Relaxed crystal structures

MgRh3H4 (Pm-3m), relaxed in r2SCAN+rVV10:
{"group": "Pm-3m", "cell": {"a": 4.008}, "sites": [["Mg", "1a", 0, 0, 0], ["Rh", "3c", 0, 0.5, 0.5], ["H", "1b", 0.5, 0.5, 0.5], ["H", "3d", 0.5, 0, 0]]}

MgHF (Pmn21), relaxed in r2SCAN+rVV10:
{"group": "Pmn2_1", "cell": {"a": 3.018, "b": 4.564, "c": 4.548}, "sites": [["Mg", "2a", 0, 0.242, 0], ["F", "2a", 0, 0.5522, 0.3035], ["H", "2a", 0, 0.9496, 0.6926]]}

RhO2H (R-3m), relaxed in r2SCAN+rVV10:
{"group": "R-3m", "cell": {"a": 3.111, "c": 12.989}, "sites": [["Rh", "3a", 0, 0, 0], ["H", "3b", 0, 0, 0.5], ["O", "6c", 0, 0, 0.408]]}

Mg(NH2)2 (I-42d), relaxed in r2SCAN+rVV10:
{"group": "I-42d", "cell": {"a": 5.242, "c": 9.959}, "sites": [["Mg", "4a", 0, 0, 0], ["N", "8d", 0.197, 0.25, 0.125], ["H", "16e", 0.3178, 0.3572, 0.068]]}

MgH2F4 (Pnnm), relaxed in r2SCAN+rVV10:
{"group": "Pnnm", "cell": {"a": 6.676, "b": 7.106, "c": 3.029}, "sites": [["Mg", "2a", 0, 0, 0], ["F", "4g", 0.4696, 0.322, 0], ["F", "4g", 0.2939, 0.0374, 0], ["H", "4g", 0.372, 0.1585, 0]]}

Rh(HF2)3 (R-3), relaxed in r2SCAN+rVV10:
{"group": "R-3", "cell": {"a": 8.811, "c": 4.719}, "sites": [["Rh", "3a", 0, 0, 0], ["H", "9d", 0.5, 0, 0.5], ["F", "18f", 0.205, 0.1565, 0.2365]]}

MgH2F4 (R-3), relaxed in r2SCAN+rVV10:
{"group": "R-3", "cell": {"a": 10.561, "c": 6.193}, "sites": [["Mg", "9e", 0.5, 0, 0], ["F", "18f", 0.0449, 0.7932, 0.6005], ["F", "18f", 0.1662, 0.0044, 0.8179], ["H", "18f", 0.1102, 0.9119, 0.7333]]}

Ca4Rh3H12 (Im-3m), relaxed in r2SCAN+rVV10:
{"group": "Im-3m", "cell": {"a": 7.235}, "sites": [["Ca", "8c", 0.25, 0.25, 0.25], ["Rh", "6b", 0, 0.5, 0.5], ["H", "12d", 0.25, 0, 0.5], ["H", "12e", 0.2659, 0, 0]]}

MgH2F4 (Fdd2), relaxed in r2SCAN+rVV10:
{"group": "Fdd2", "cell": {"a": 8.829, "b": 9.752, "c": 6.099}, "sites": [["Mg", "8a", 0, 0, 0], ["F", "16b", 0.1448, 0.071, 0.2198], ["F", "16b", 0.1433, 0.0743, 0.7722], ["H", "16b", 0.2385, 0.0219, 0.7501]]}

SnF4 (Fdd2), relaxed in r2SCAN+rVV10:
{"group": "Fdd2", "cell": {"a": 9.373, "b": 9.773, "c": 5.581}, "sites": [["Sn", "8a", 0, 0, 0], ["F", "16b", 0.1098, 0.0892, 0.2746], ["F", "16b", 0.1325, 0.0961, 0.8062]]}

MgH2F4 (Fdd2), relaxed in r2SCAN:
{"group": "Fdd2", "cell": {"a": 8.757, "b": 9.8, "c": 6.371}, "sites": [["Mg", "8a", 0, 0, 0], ["F", "16b", 0.1436, 0.0715, 0.2151], ["F", "16b", 0.1463, 0.0742, 0.7838], ["H", "16b", 0.2404, 0.0209, 0.7553]]}

MgH2F4 (P21/c), relaxed in r2SCAN+rVV10:
{"group": "P2_1/c", "cell": {"a": 5.033, "b": 4.483, "c": 5.652, "beta": 92.07}, "sites": [["Mg", "2a", 0, 0, 0], ["F", "4e", 0.1507, 0.1887, 0.7163], ["F", "4e", 0.3238, 0.7596, 0.5359], ["H", "4e", 0.2766, 0.9546, 0.6089]]}

MgH2F4 (Pmn21), relaxed in r2SCAN+rVV10:
{"group": "Pmn2_1", "cell": {"a": 3.038, "b": 8.715, "c": 4.862}, "sites": [["Mg", "2a", 0, 0.1243, 0], ["F", "2a", 0, 0.9874, 0.6767], ["F", "2a", 0, 0.7561, 0.3513], ["F", "2a", 0, 0.2702, 0.3218], ["F", "2a", 0, 0.5192, 0.1181], ["H", "2a", 0, 0.3786, 0.2659], ["H", "2a", 0, 0.6191, 0.2199]]}
